Relaxed structures: amorphous Sb36As19Ge14Se31

A learned potential made each cell by melting and quenching, and DFT then relaxed it at 0 K.

A cell of the glass, with its volume free (As19Ge14Sb35Se30), relaxed in r2SCAN+rVV10:
98
Lattice="14.106 0 0 0 14.106 0 0 0 14.106" pbc="T T T"
Sb 3.722 3.487 0.213
Se 9.596 6.521 0.389
Sb 10.906 9.657 0.386
Sb 13.398 0.735 0.54
Sb 2.944 8.8 0.832
Se 3.771 1 1.114
Ge 11.239 2.202 1.169
Ge 7.991 8.162 1.247
As 4.56 10.938 1.185
Sb 2.101 12.01 1.196
Se 11.985 11.865 1.442
Sb 7.325 3.847 1.586
Se 5.984 6.976 1.737
Se 12.704 8.143 1.674
As 7.498 1.195 2.114
Se 8.009 11.87 2.149
Ge 11.13 6.449 2.222
Sb 0.708 3.721 2.503
As 12.153 4.17 2.497
Se 4.905 4.069 2.577
Ge 10.139 12.814 2.641
As 1.379 9.904 2.71
As 9.853 1.144 2.931
Se 0.135 1.253 2.995
Ge 8.443 9.722 3.149
Sb 3.985 1.587 3.642
Se 3.71 12.933 3.886
Ge 8.314 4.692 3.983
Ge 5.698 7.341 4.099
As 9.64 6.776 4.155
As 6.534 1.273 4.388
Se 13.806 6.744 4.49
Se 3.394 7.283 4.607
Se 6.546 9.524 4.596
Sb 10.741 9.816 4.641
Sb 3.118 9.982 4.7
Ge 11.533 3.84 4.912
Se 10.641 12.378 4.944
Ge 5.967 12.927 5.02
Sb 1.04 4.659 5.293
Se 6.437 5.39 5.291
As 9.292 2.879 5.374
As 0.901 10.618 6.066
Se 13.351 2.958 6.178
Sb 11.104 6.052 6.278
Sb 13.36 8.531 6.551
Sb 2.492 13.863 6.649
Se 9.549 9.356 6.933
Se 3.797 3.761 7.055
Se 5.056 13.972 7.248
Sb 10.843 0.564 7.301
Sb 13.579 13.964 7.329
As 9.28 4.368 7.391
Sb 8.155 11.472 7.607
Se 5.486 8.562 7.795
Sb 7.626 7.046 7.988
As 2.355 7.515 8.127
As 2.082 11.468 8.094
Sb 5.924 2.691 8.195
As 0.072 6.448 8.167
As 12.205 10.765 8.428
Se 1.303 1.351 8.477
Ge 3.603 5.437 8.762
Sb 10.919 2.965 9.024
Ge 14.058 12.163 9.221
Sb 10.321 12.615 9.21
As 6.042 5.263 9.313
Ge 11.521 9.132 10.136
Se 8.779 1.911 10.24
As 13.58 7.631 10.24
Sb 5.203 9.541 10.211
Se 10.725 5.588 10.256
As 1.813 8.544 10.348
Sb 7.86 10.676 10.341
Sb 6.137 13.556 10.359
Sb 4.354 1.832 10.472
Sb 0.062 3.782 10.507
Sb 9.105 7.884 10.514
As 2.656 4.451 10.791
Sb 3.777 12.123 11.116
Se 12.293 0.847 11.424
Sb 6.806 5.526 11.807
Ge 2.609 6.666 11.838
Sb 13.884 12.778 11.899
Se 1.877 0.328 12.13
Ge 10 1.072 12.119
Sb 12.828 5.808 12.106
Se 11.921 10.39 12.164
Sb 6.019 2.877 12.618
Sb 4.998 7.737 12.55
As 5.47 11.203 13.02
Sb 0.913 2.607 13.066
Se 9.178 13.265 13.2
Sb 6.525 13.691 13.218
Se 10.03 3.1 13.436
Se 7.695 9.34 13.39
Se 1.293 10.263 13.418
Se 1.037 6.436 13.576

A cell of the glass, with its volume free (As19Ge14Sb37Se32), relaxed in r2SCAN+rVV10:
102
Lattice="14.366 0 0 0 14.366 0 0 0 14.366" pbc="T T T"
Sb 8.185 8.02 0.146
Ge 6.159 13.016 0.487
Ge 13.87 4.534 0.698
Sb 5.532 9.132 0.718
Ge 3.008 3.899 1.264
Se 11.396 0.353 1.431
Ge 10.607 5.876 1.448
As 8.289 12.307 1.409
As 8.511 2.494 1.473
Sb 13.52 11.009 1.538
Sb 3.106 11.194 1.633
Se 8.228 5.871 1.78
Se 4.745 2.482 2.035
As 3.293 6.256 2.01
Ge 9.099 0.172 2.086
Se 0.952 2.993 2.086
Se 11.936 4.069 2.2
Sb 9.67 9.653 2.198
As 0.999 12.798 2.2
Se 4.638 13.217 2.33
Se 11.561 7.747 2.583
Sb 0.693 6.322 2.669
As 0.445 9.004 3.064
Se 11.783 11.721 3.272
As 2.732 9.445 3.793
Sb 4.838 5.242 3.944
Se 8.084 14.152 4.226
Sb 7.958 8.869 4.427
Sb 2.338 1.239 4.619
Se 10.79 2.239 4.593
Ge 13.045 13.18 4.905
Sb 13.111 8.845 5.13
Sb 9.484 6.478 5.243
Se 5.337 10.903 5.18
As 2.883 3.949 5.252
Sb 0.485 5.193 5.386
Sb 2.531 11.512 5.444
As 5.383 7.172 5.731
Ge 9.673 0.59 5.815
Se 6.781 3.051 5.933
Se 0.298 1.346 6.022
Se 14.099 11.086 6.064
Ge 7.173 5.607 6.44
Se 3.987 0.275 6.477
Sb 11.598 3.871 6.465
Sb 1.388 7.722 6.489
Sb 6.798 12.604 6.45
Se 11.002 13.138 6.486
Sb 8.928 10.536 6.654
Ge 8.311 1.821 7.513
Ge 4.976 2.145 7.547
Sb 10.84 7.831 7.459
As 3.594 4.196 7.57
Sb 3.957 10.306 7.663
Sb 4.003 7.351 7.992
As 12.725 6.087 8.233
Se 12.391 2.167 8.337
Ge 9.536 3.791 8.293
Sb 0.858 12.889 8.291
Se 7.356 9.221 8.403
Sb 1.194 3.513 8.625
As 7.716 5.417 8.824
As 0.06 7.751 8.828
Se 12.773 12.385 9.129
Sb 5.734 12.727 9.166
Se 1.822 10.692 9.395
Sb 6.613 1.151 9.471
Sb 9.012 7.621 9.7
Sb 8.434 11.927 9.849
Sb 1.571 6.01 10.211
As 2.551 1.777 10.251
Sb 11.007 3.211 10.395
As 11.842 5.795 10.493
As 1.312 14.081 10.641
Se 9.454 14.289 10.576
Sb 6.166 4.379 10.84
Se 4.468 9.294 10.934
Sb 13.087 0.328 11.004
Se 11.108 9.502 11.218
Sb 13.483 10.812 11.156
Ge 3.412 11.552 11.422
As 13.887 5.528 11.899
Se 8.327 3.639 12.004
Sb 7.941 10.601 12.378
Se 6.271 6.453 12.454
Ge 1.974 2.167 12.597
Se 12.559 12.752 12.724
Se 14.238 7.784 12.765
Ge 8.849 0.047 12.9
Sb 4.036 7.698 12.898
As 6.393 0.327 13.05
Se 13.978 2.071 12.977
Se 1.632 10.985 13.201
Se 2.85 4.277 13.268
Se 10.904 6.032 13.423
As 5.534 11.198 13.384
Sb 11.825 8.467 13.545
As 9.577 12.196 13.723
Se 3.152 0.541 13.879
Sb 0.956 13.463 13.91
Sb 10.369 2.006 14.015
Sb 6.409 2.763 14.22

A cell of the glass, with its volume free (As19Ge14Sb35Se30), relaxed in r2SCAN+rVV10:
98
Lattice="14.045 0 0 0 14.045 0 0 0 14.045" pbc="T T T"
Se 9.195 12.754 0.014
Sb 4.827 9.835 0.148
Se 3.057 6.984 0.277
Sb 1.001 1.145 0.544
Se 11.711 4.155 0.838
Sb 9.33 5.879 0.877
Se 6.962 7.168 1.001
As 3.549 1.593 1.273
Sb 1.017 5.774 1.421
Sb 2.34 9.835 1.677
Ge 4.451 13.345 1.681
Sb 12.427 7.852 1.756
Sb 11.167 1.892 2.01
As 9.897 8.724 2.345
Se 8.213 2.656 2.417
Sb 5.266 3.911 2.533
Sb 8.8 13.093 2.696
Se 13.79 2.024 2.799
Sb 7.477 10.503 2.949
As 2.643 12.193 2.931
As 11.28 11.153 3.134
As 2.956 5.184 3.336
Sb 6.753 6.235 3.442
As 13.306 9.753 3.439
As 6.173 13.922 3.41
Se 4.758 8.843 3.477
As 8.855 4.612 3.825
Sb 13.544 4.681 4.107
Se 12.671 13.033 4.229
Sb 2.386 1.118 4.592
As 3.884 10.882 4.638
Sb 9.836 7.425 4.695
As 6.133 11.937 4.836
Ge 1.835 3.734 5.044
Se 10.495 2.015 5.113
Sb 3.954 6.992 5.187
Ge 12.258 8.488 5.3
Ge 10.264 10.981 5.387
Se 8.353 9.442 5.461
Se 5.459 3.304 5.634
Sb 1.66 8.737 5.551
Se 9.203 12.994 5.925
Ge 11.976 3.64 6.004
As 13.87 6.817 6.069
Sb 4.879 0.82 6.161
Ge 11.534 14.001 6.222
Sb 7.933 3.945 6.465
Sb 0.843 0.256 6.907
Se 11.855 10.177 6.971
Se 2.655 12.366 7.136
Se 10.632 5.206 7.289
Sb 2.926 4.478 7.381
Se 6.776 6.159 7.464
Se 13.308 2.787 7.684
Sb 2.971 1.715 8.31
Sb 1.733 8.981 8.417
Se 6.308 10.31 8.523
Se 7.505 0.809 8.682
As 3.827 7.347 8.708
Sb 13.532 7.181 8.767
Se 9.664 7.997 9.073
Sb 10.484 3.247 9.182
Se 9.893 11.777 9.397
Sb 0.997 4.823 9.484
Ge 1.981 11.695 9.533
Ge 7.864 6.473 9.615
Ge 8.414 9.938 9.665
Se 13.574 11.657 9.801
Sb 6.23 2.71 9.939
Ge 5.05 8.951 10.082
Se 13.58 1.201 10.471
As 3.235 5.921 10.611
As 8.373 4.26 10.672
Sb 8.312 13.396 10.734
Se 11.827 4.798 10.782
Ge 1.959 1.866 11.022
Se 9.95 1.2 11.544
As 6.54 7.584 11.465
Sb 4.919 13.098 11.474
Sb 3.29 10.134 11.752
As 7.474 9.825 11.892
Sb 13.387 13.126 12.002
Se 2.401 13.627 11.994
Se 13.977 7.334 12.135
Ge 2.312 7.621 12.129
Se 11.591 10.262 12.117
As 6.173 1.333 12.296
Sb 12.473 2.964 12.5
Se 10.118 7.01 12.74
As 4.182 2.497 13.08
Sb 1.156 3.682 13.136
Ge 11.083 0.148 13.489
Ge 13.145 9.163 13.558
Sb 9.549 9.439 13.551
Sb 8.145 3.496 13.742
Sb 5.53 4.789 13.797
Se 0.686 10.891 13.923
As 5.743 12.311 13.926

A cell of the glass, with its volume free (As19Ge14Sb37Se32), relaxed in r2SCAN+rVV10:
102
Lattice="14.3876 0 0 0 14.3876 0 0 0 14.3876" pbc="T T T"
Sb 1.137 0.635 0.056
As 2.007 5.232 0.072
As 10.345 5.112 0.291
As 3.654 7.052 0.335
Sb 10.793 1.864 0.401
Sb 4.271 11.078 0.567
As 13.583 11.256 0.747
Ge 0.707 9.341 0.986
Sb 7.282 13.603 0.957
Se 11.546 13.847 1.174
Se 13.78 7.328 1.267
As 5.075 0.592 1.63
Ge 0.812 12.856 1.698
Ge 7.57 3.49 1.819
Sb 14.379 2.557 1.866
Se 5.605 9.473 2.097
Se 7.811 5.831 2.493
Sb 10.345 6.536 2.633
Ge 3.769 8.016 2.593
As 2.805 11.697 2.701
Sb 9.659 2.375 3.008
Sb 3.635 3.793 3.011
As 5.869 2.306 3.189
As 1.806 9.49 3.186
Sb 11.16 11.065 3.176
Sb 12.507 0.769 3.27
Se 8.791 10.057 3.259
Se 2.002 1.795 3.402
Se 14.199 13.291 3.862
Sb 9.038 13.991 3.893
Se 12.894 9.312 4.16
Se 11.231 4.872 4.395
Sb 5.175 6.828 4.548
Se 6.699 12.833 4.578
Se 0.498 5.307 4.836
As 3.863 4.72 5.534
As 11.474 12.439 5.482
Sb 7.835 10.175 5.664
Sb 2.413 13.181 5.723
Sb 12.781 6.618 5.816
As 4.579 1.083 5.95
Se 9.095 1.005 6.09
Ge 13.153 10.71 6.13
Sb 3.709 8.648 6.217
Sb 12.828 2.211 6.32
Sb 6.062 3.273 6.253
Sb 1.128 3.339 6.465
Se 9.458 8.18 6.492
Se 1.082 11.105 6.711
Sb 6.454 13.886 6.94
As 9.655 11.805 7.006
Se 9.251 4.371 7.248
Sb 1.337 7.318 7.343
Sb 4.394 11.827 7.433
Sb 12.905 14.173 7.834
Sb 2.696 0.851 7.887
Ge 11.414 3.719 7.983
Se 5.497 7.87 7.981
Ge 10.336 9.69 8.084
Se 12.695 9.599 8.219
Se 12.606 5.753 8.324
Sb 2.392 4.919 8.614
Sb 10.083 14.199 8.586
Se 5.934 3.118 8.868
Sb 6.862 10.366 9.121
Ge 8.002 4.2 9.268
Se 1.734 8.836 9.465
As 3.805 13.389 9.529
Sb 1.379 12.348 9.997
Se 11.226 2.493 10.052
Se 7.626 6.391 10.074
Sb 3.873 7.493 10.076
Sb 0.062 0.58 10.186
As 9.164 9.258 10.188
Se 11.368 12.656 10.486
Se 7.564 12.701 10.553
Sb 0.477 4.318 10.697
Sb 10.057 6.227 11.041
As 9.403 3.549 11.178
Ge 9.505 11.447 11.205
Sb 4.976 9.9 11.313
Se 2.169 2.566 11.669
Se 5.013 5.108 11.893
Se 12.533 8.656 12.237
Se 4.835 0.298 12.289
As 1.361 6.343 12.319
Se 1.847 12.215 12.602
As 13.837 11.852 12.748
Sb 13.159 0.083 12.799
Se 6.618 8.669 12.874
Ge 6.056 12.62 12.973
Ge 3.565 3.759 13.209
Se 12.367 4.762 13.337
Ge 13.571 6.811 13.339
Sb 8.533 0.878 13.353
As 9.134 6.907 13.466
Sb 2.603 9.194 13.457
Se 9.653 11.21 13.581
As 7.27 3.168 13.766
Ge 6.035 6.394 13.8
Ge 5.133 1.953 13.994
Sb 10.8 8.948 14.181

A cell of the glass, with its volume free (As19Ge14Sb35Se30), relaxed in r2SCAN+rVV10:
98
Lattice="14.2314 0 0 0 14.2314 0 0 0 14.2314" pbc="T T T"
Sb 9.372 10.991 0.058
As 10.957 1.346 0.193
As 5.154 3.204 0.446
Se 1.415 2.044 0.505
Sb 3.873 0.802 0.828
Sb 13.357 12.47 0.812
Sb 13.413 8.403 1.005
Se 2.309 5.857 1.18
Sb 10.578 8.286 1.405
Se 12.98 4.59 1.493
Sb 3.905 7.906 1.512
Ge 5.305 11.919 1.774
Se 2.876 12.121 1.761
As 10.911 12.254 1.842
Se 6.419 13.954 1.792
Sb 10.649 5.538 2.331
Sb 11.85 2.431 2.507
Se 7.168 6.107 2.477
Se 6.175 9.951 2.707
Sb 5.454 4.063 2.939
Sb 1.469 2.819 2.961
Se 13.829 10.122 3.089
Se 3.658 1.392 3.367
Sb 7.692 2.252 3.355
Sb 11.243 10.164 3.578
As 13.864 1.013 3.675
As 2.572 8.887 3.706
Sb 0.684 6.94 3.877
Se 8.439 12.04 4.211
As 9.181 3.889 4.882
Se 4.833 12.578 4.988
Sb 7.375 5.822 5.126
Ge 6.519 10.761 5.066
Sb 2.887 5.495 5.151
Se 4.155 7.82 5.273
Se 6.596 1.209 5.491
Se 12.716 4.275 5.53
As 10.439 0.597 5.597
Ge 13.717 2.125 5.929
Se 9.187 7.482 5.878
Se 13.571 7.773 5.996
Se 1.602 13.845 6.051
As 1.413 10.226 6.195
Ge 9.491 12.662 6.25
Ge 3.05 12.004 6.434
As 1.873 2.744 6.556
Sb 8.58 2.16 6.844
Se 10.989 10.99 6.949
Sb 13.834 12.244 6.864
Ge 13.763 5.704 7.136
Sb 7.19 8.656 7.197
As 12.185 0.683 7.327
As 1.852 4.994 7.549
Se 5.786 4.817 7.91
Sb 2.361 8.549 8.037
Se 7.837 12.641 8.009
As 4.624 9.913 8.504
Sb 11.271 2.865 8.643
Sb 5.4 0.804 8.79
Sb 2.398 1.272 8.782
As 3.816 12.177 8.767
Sb 8.895 10.403 8.872
Ge 6.625 6.755 9.18
Sb 12.283 5.802 9.416
Se 11.478 8.28 9.413
Se 13.988 12.771 9.433
Se 13.677 2.668 9.707
Ge 5.33 3.318 9.75
Ge 1.741 11.641 10.076
Se 1.222 9.337 10.245
Se 3.011 3.278 10.414
As 8.401 5.641 10.496
As 4.539 7.113 10.55
Sb 9.602 2.056 10.82
As 4.726 9.538 10.909
As 7.117 10.167 10.987
Sb 10.552 13.563 11.073
Se 5.243 0.089 11.321
Sb 0.118 6.131 11.399
Ge 6.59 4.41 11.589
Ge 10.849 8.284 11.719
Ge 6.719 12.447 11.865
Sb 13.72 3.397 12.224
As 11.051 10.651 12.239
Se 1.951 12.736 12.267
Sb 8.449 7.364 12.55
As 5.322 6.243 12.71
Ge 11.048 3.232 12.789
Sb 12.751 0.101 12.897
Se 12.381 6.838 12.959
Sb 13.492 10.374 13.147
Sb 3.266 4.598 13.332
Sb 8.676 13.608 13.277
Sb 7.493 2.755 13.474
Se 5.438 11.1 13.667
Se 2.342 8.956 13.816
Ge 3.008 11.222 13.76
Sb 9.364 4.965 14.017

A cell of the glass, with its volume free (As19Ge14Sb37Se32), relaxed in r2SCAN+rVV10:
102
Lattice="14.3651 0 0 0 14.3651 0 0 0 14.3651" pbc="T T T"
Se 7.287 8.351 0.006
Sb 14.353 2.884 0.355
Sb 8.318 4.03 0.401
Sb 7.766 1.115 0.518
Se 10.859 9.713 0.46
As 4.353 2.87 0.67
Se 0.129 7.885 0.653
Sb 13.416 10.246 0.872
Se 7.522 12.023 1.258
Se 1.097 12.53 1.603
Ge 6.576 9.891 1.724
Se 5.226 6.425 1.778
Sb 12.451 5.303 1.923
Sb 3.891 9.842 1.912
Sb 9.961 6.801 1.98
Sb 3.028 14.211 2.123
As 5.763 1.532 2.227
Se 1.582 5.197 2.181
Ge 3.81 4.604 2.347
Sb 13.139 1.162 2.435
Se 9.307 0.356 2.473
Sb 10.905 2.952 2.45
Sb 1.058 7.806 3.076
As 6.857 3.349 3.495
As 13.425 9.896 3.553
Sb 4.521 12.114 3.561
Ge 7.926 12.897 3.555
As 7.343 8.642 3.764
Sb 4.755 7.903 3.943
Ge 11.47 8.137 3.915
Sb 0.059 12.41 4.019
Se 10.032 11.549 4.072
As 13.313 6.512 4.194
Sb 0.2 2.69 4.43
As 1.896 0.642 4.467
Sb 8.841 5.834 4.517
As 4.773 3.94 4.594
Se 2.488 11.412 5.101
Sb 10.499 3.585 5.205
Ge 3.698 1.866 5.499
Sb 8.039 2.041 5.5
Sb 11.664 0.035 5.622
Se 6.955 9.933 5.753
Se 2.082 6.136 5.884
Se 10.232 7.567 5.914
Ge 9.038 11.065 6.138
Se 5.052 14.31 6.08
As 13.173 1.979 6.653
Sb 5.706 5.609 6.674
As 13.337 12.64 6.828
Sb 14.092 6.322 6.918
As 3.141 13.067 6.901
Se 14.075 8.929 7.139
Se 8.116 12.956 7.204
Se 2.645 2.644 7.499
As 7.018 3.489 7.642
Ge 3.248 4.982 7.643
Sb 3.77 9.084 7.563
Se 10.474 9.991 7.695
Ge 10.2 13.908 7.837
Sb 0.264 0.232 8.13
As 4.741 11.523 8.135
Se 9.063 4.625 8.195
Ge 1.368 9.21 8.898
Sb 11.73 11.902 8.88
Sb 5.536 7.545 9.33
As 9.55 1.375 9.417
Sb 8.894 6.998 9.367
Se 0.991 11.564 9.411
Sb 6.93 0.767 9.484
Se 12.036 4.076 9.473
As 2.015 5.596 9.693
Sb 11.916 6.586 10.06
Ge 3.277 11.927 10.064
Se 4.921 3.776 10.195
As 12.906 0.567 10.271
As 6.194 9.868 10.47
Se 3.608 14.135 10.818
Sb 1.767 3.153 10.967
Ge 13.376 2.893 11.085
Sb 0.535 7.873 11.115
Se 9.69 9.526 11.155
Sb 10.258 13.889 11.168
Se 7.311 13.232 11.295
Sb 4.075 5.933 11.513
Se 7.888 6.224 11.633
Ge 4.106 10.316 11.677
Sb 6.431 2.504 11.84
Sb 8.996 3.888 11.905
Se 13.323 9.955 11.854
Sb 13.838 13.654 12.438
Se 2.687 8.613 12.549
Se 11.654 6.499 12.669
Ge 11.381 8.877 12.678
Sb 7.656 10.314 12.69
Ge 5.24 13.92 12.736
Se 2.016 4.639 13.034
Se 1.216 1.013 13.287
As 12.122 2.991 13.257
Se 4.673 11.618 13.571
Sb 11.434 0.452 13.68
As 5.808 4.449 13.923
